Relaxed structures: Cc Cu2SnS3(010) on Fm-3m HgF2(110)

1 cell of Cu2SnS3(010) on 2 of HgF2(110), with [001] along [1-1-2]; the film is strained by +2.7% and +2.3% in the plane and −2.0% along its normal. The learned potential PET-MAD placed the film on the substrate, for up to three pairs of terminations. DFT then relaxed up to 6 Å on each side of the interface, with the rest of the substrate held and the rest of the film rigid, and the same atoms of each slab alone.

The interface (16 Cu, 48 F, 24 Hg, 24 S and 8 Sn atoms), relaxed in r2SCAN+rVV10:
120
Lattice="3.9174 5.54 0 -3.9174 5.54 0 0 0 57.6" pbc="T T F"
F 0.389 1.44 6.583
F -0.393 4.096 6.591
F 0.389 6.98 6.583
F -0.393 9.636 6.591
Hg -1.959 8.306 6.703
Hg 1.958 8.306 6.703
Hg -0.005 5.534 8.638
Hg 3.913 5.534 8.638
F -2.151 4.19 8.716
F 1.766 4.19 8.716
F -1.769 6.873 8.71
F 2.148 6.872 8.71
F 0.07 1.396 10.667
Hg -1.957 2.77 10.671
F -0.071 4.145 10.67
F 0.07 6.936 10.667
Hg -1.957 8.31 10.671
F -0.071 9.685 10.67
Hg 0 0 12.621
F -1.959 4.155 12.621
F 1.959 4.155 12.621
Hg 0 5.54 12.621
F -1.959 6.925 12.621
F 1.959 6.925 12.621
F 0 1.385 14.58
Hg -1.959 2.77 14.58
Hg 1.959 2.77 14.58
F 0 4.155 14.58
F 0 6.925 14.58
F 0 9.695 14.58
Hg 0 0 16.538
F -1.959 4.155 16.538
F 1.959 4.155 16.538
Hg 0 5.54 16.538
F -1.959 6.925 16.538
F 1.959 6.925 16.538
F 0 1.385 18.497
Hg -1.959 2.77 18.497
Hg 1.959 2.77 18.497
F 0 4.155 18.497
F 0 6.925 18.497
F 0 9.695 18.497
Hg 0 0 20.456
F -1.959 4.155 20.456
F 1.959 4.155 20.456
Hg 0 5.54 20.456
F -1.959 6.925 20.456
F 1.959 6.925 20.456
F 0 1.385 22.414
Hg -1.959 2.77 22.414
Hg 1.959 2.77 22.414
F 0 4.155 22.414
F 0 6.925 22.414
F 0 9.695 22.414
Hg 0.012 0.016 24.332
F 1.96 4.226 24.255
Hg -0.009 5.557 24.333
F -1.956 4.154 24.375
F -1.958 6.915 24.436
F 1.959 6.967 24.647
Hg 1.962 2.874 26.185
F 0.146 4.309 26.281
F -0.139 9.849 26.28
Hg -1.959 2.837 26.388
F 0.116 1.479 26.671
F -0.116 7.016 26.674
F -1.953 4.29 27.982
Hg -0.048 0.089 28.34
F 1.958 3.861 28.34
Hg 0.051 5.627 28.345
F 1.952 7.188 28.738
F -1.954 7.031 29.198
Cu -1.968 3.085 30.26
Sn 1.963 3.162 30.302
S -0.135 4.451 30.476
S 0.132 10.005 30.473
S 1.963 7.126 32.034
Cu 0.024 0.424 32.246
Cu -0.028 5.99 32.206
S -1.969 7.228 32.291
Sn -2.072 3.119 33.904
S 0.084 4.475 33.986
Cu 1.998 3.128 34.057
S -0.114 10.101 34.057
Cu 0.034 0.355 35.901
S -2.08 7.343 35.938
Sn -0.121 5.915 36.03
S 2.039 7.254 36.003
S -0.03 9.956 37.675
Cu -1.992 3.187 37.815
Cu 1.926 3.186 37.773
S -0.03 4.414 37.912
Sn -0.123 0.378 39.559
S -1.877 7.252 39.584
S 1.834 7.344 39.648
Cu 0.029 5.895 39.685
Cu -1.925 3.125 41.519
Sn 1.838 3.145 41.648
S -0.121 4.573 41.556
S 0.08 10.024 41.621
S 1.928 7.186 43.293
Cu -0.034 0.417 43.433
Cu -0.033 5.956 43.391
S -1.988 7.184 43.531
Sn -2.082 3.148 45.177
S 0.081 4.482 45.202
Cu 1.988 3.125 45.303
S -0.125 10.114 45.267
S -2.079 7.317 47.142
Cu 0.026 0.333 47.241
S 2.025 7.243 47.218
Sn -0.118 5.884 47.274
S -0.042 9.832 48.933
Cu 1.903 3.027 49.099
Cu -1.978 3.122 49.114
S -0.011 4.357 49.137
Sn 0.053 0.759 50.252
Cu 0.038 6.268 50.346
S -1.835 7.284 51.015
S 1.92 7.296 50.964

The strained slab of Cc Cu2SnS3(010) alone (16 Cu, 24 S and 8 Sn atoms), relaxed in r2SCAN+rVV10:
48
Lattice="3.9174 5.54 0 -3.9174 5.54 0 0 0 34.56" pbc="T T F"
S -0.062 4.529 6.926
S 0.129 10.051 6.868
Cu -1.93 3.481 7.52
Sn 2.001 3.545 7.635
S 1.944 7.12 8.75
Cu -0.072 0.266 8.757
Cu -0.021 5.903 8.763
S -2.006 7.066 8.935
Sn -2.084 3.115 10.615
Cu 1.992 3.07 10.648
S 0.06 4.458 10.668
S -0.128 10.084 10.729
Cu 0.03 0.35 12.578
S -2.084 7.338 12.615
Sn -0.125 5.909 12.707
S 2.035 7.249 12.68
S -0.035 9.95 14.352
Cu -1.996 3.181 14.492
Cu 1.922 3.18 14.45
S -0.034 4.409 14.589
Sn -0.127 0.372 16.235
S -1.881 7.247 16.261
S 1.83 7.338 16.325
Cu 0.025 5.889 16.362
Cu -1.929 3.12 18.196
S -0.125 4.568 18.233
Sn 1.834 3.139 18.325
S 0.076 10.019 18.298
S 1.924 7.18 19.97
Cu -0.038 0.411 20.11
Cu -0.037 5.95 20.068
S -1.992 7.179 20.207
Sn -2.086 3.142 21.854
S 0.077 4.477 21.879
S -0.129 10.108 21.943
Cu 1.984 3.119 21.98
S -2.083 7.311 23.819
Cu 0.022 0.328 23.918
S 2.02 7.237 23.895
Sn -0.123 5.879 23.95
S -0.046 9.827 25.61
Cu 1.898 3.021 25.775
Cu -1.982 3.116 25.791
S -0.015 4.351 25.814
Sn 0.049 0.753 26.929
Cu 0.034 6.262 27.023
S 1.915 7.29 27.641
S -1.839 7.278 27.691

The interface (16 Cu, 48 F, 24 Hg, 24 S and 8 Sn atoms), relaxed in r2SCAN+rVV10:
120
Lattice="3.9174 5.54 0 -3.9174 5.54 0 0 0 60.48" pbc="T T F"
F 0.389 1.44 7.023
F -0.393 4.096 7.031
F 0.389 6.98 7.023
F -0.393 9.636 7.031
Hg -1.959 8.306 7.143
Hg 1.958 8.306 7.143
Hg -0.005 5.534 9.078
Hg 3.913 5.534 9.078
F -2.151 4.19 9.157
F 1.766 4.19 9.157
F -1.769 6.873 9.151
F 2.148 6.872 9.151
F 0.07 1.396 11.107
Hg -1.957 2.77 11.112
F -0.071 4.145 11.11
F 0.07 6.936 11.107
Hg -1.957 8.31 11.112
F -0.071 9.685 11.11
Hg 0 0 13.061
F -1.959 4.155 13.061
F 1.959 4.155 13.061
Hg 0 5.54 13.061
F -1.959 6.925 13.061
F 1.959 6.925 13.061
F 0 1.385 15.02
Hg -1.959 2.77 15.02
Hg 1.959 2.77 15.02
F 0 4.155 15.02
F 0 6.925 15.02
F 0 9.695 15.02
Hg 0 0 16.979
F -1.959 4.155 16.979
F 1.959 4.155 16.979
Hg 0 5.54 16.979
F -1.959 6.925 16.979
F 1.959 6.925 16.979
F 0 1.385 18.937
Hg -1.959 2.77 18.937
Hg 1.959 2.77 18.937
F 0 4.155 18.937
F 0 6.925 18.937
F 0 9.695 18.937
Hg 0 0 20.896
F -1.959 4.155 20.896
F 1.959 4.155 20.896
Hg 0 5.54 20.896
F -1.959 6.925 20.896
F 1.959 6.925 20.896
F 0 1.385 22.855
Hg -1.959 2.77 22.855
Hg 1.959 2.77 22.855
F 0 4.155 22.855
F 0 6.925 22.855
F 0 9.695 22.855
F -2.015 4.185 24.748
Hg 0.009 5.552 24.743
F 2.01 4.147 24.826
Hg 3.904 5.528 24.803
F 2.042 6.924 24.829
F -2.048 6.955 24.94
F -0.07 4.098 26.543
F 0.087 6.967 26.669
Hg -1.939 8.29 26.819
Hg 1.927 8.354 26.751
F 0.063 9.739 26.852
F -0.125 1.376 27.047
Hg -0.021 5.48 28.539
F 1.678 4.083 28.591
F -1.792 6.769 28.738
Hg -0.055 0.094 28.767
F -1.637 3.869 28.866
F 1.664 6.884 29.188
Cu 1.507 8.459 30.453
S -0.19 9.833 30.721
S -1.739 7.276 32.344
Sn 0.036 0.445 32.404
S 1.992 7.468 32.368
Cu 0.203 6.288 32.957
Cu -1.866 3.17 34.292
S -0.011 4.573 34.339
Sn 1.975 3.158 34.374
S 0.18 10.065 34.453
S 2.053 7.236 36.074
Cu 0.087 0.477 36.206
Cu 0.088 6.017 36.164
S -1.868 7.245 36.304
Sn -1.961 3.209 37.95
S 0.202 4.543 37.975
S -0.004 10.175 38.039
Cu 2.109 3.186 38.076
Cu 0.155 0.416 39.91
S -1.959 7.404 39.948
Sn 0 5.976 40.039
S 2.16 7.315 40.012
S 0.09 10.017 41.685
Cu -1.871 3.247 41.824
Cu 2.047 3.247 41.783
S 0.091 4.475 41.922
Sn -0.002 0.439 43.568
S -1.757 7.313 43.593
Cu 0.15 5.956 43.694
S 1.955 7.405 43.658
Cu -1.804 3.186 45.528
S 0 4.634 45.566
S 0.201 10.085 45.63
Sn 1.959 3.205 45.658
S 2.049 7.247 47.303
Cu 0.087 0.477 47.442
Cu 0.088 6.017 47.401
S -1.868 7.245 47.54
Sn -1.934 3.203 49.196
S 0.191 4.59 49.232
S -0.041 10.088 49.229
Cu 2.02 3.179 49.317
Cu 0.062 0.713 50.617
S -1.912 7.253 51.108
S 2.19 7.414 51.264
Sn 0.161 5.948 51.39
Cu 1.449 3.268 52.432
S 0.393 4.802 53.413

The strained slab of Cc Cu2SnS3(010) alone (16 Cu, 24 S and 8 Sn atoms), relaxed in r2SCAN+rVV10:
48
Lattice="3.9174 5.54 0 -3.9174 5.54 0 0 0 38.4" pbc="T T F"
S 0.329 10.347 7.582
Cu 1.393 8.84 8.598
Sn 0.122 0.417 9.608
S -1.76 7.427 9.741
S 1.973 7.275 9.897
Cu 0.039 6.273 10.404
Cu -1.968 3.191 11.688
Sn 1.933 3.238 11.798
S -0.104 4.569 11.778
S 0.142 10.165 11.77
S 1.997 7.265 13.483
Cu 0.041 0.521 13.597
Cu 0.041 6.06 13.555
S -1.914 7.288 13.694
Sn -2.008 3.252 15.341
S 0.156 4.586 15.366
S -0.05 10.218 15.431
Cu 2.062 3.229 15.467
Cu 0.108 0.459 17.301
S -2.006 7.447 17.339
Sn -0.046 6.019 17.43
S 2.113 7.358 17.403
S 0.044 10.06 19.076
Cu -1.918 3.291 19.215
Cu 2 3.29 19.174
S 0.045 4.518 19.313
Sn -0.049 0.482 20.959
S -1.803 7.356 20.984
S 1.908 7.448 21.049
Cu 0.104 5.999 21.085
Cu -1.851 3.229 22.919
Sn 1.912 3.249 23.049
S -0.047 4.677 22.957
S 0.155 10.128 23.021
S 2.002 7.29 24.694
Cu 0.041 0.521 24.833
Cu 0.041 6.06 24.792
S -1.914 7.288 24.931
Sn -1.98 3.247 26.587
S 0.145 4.634 26.623
S -0.087 10.131 26.62
Cu 1.973 3.223 26.708
Cu 0.015 0.757 28.008
S -1.958 7.297 28.499
S 2.143 7.457 28.655
Sn 0.115 5.991 28.781
Cu 1.403 3.311 29.823
S 0.346 4.845 30.804
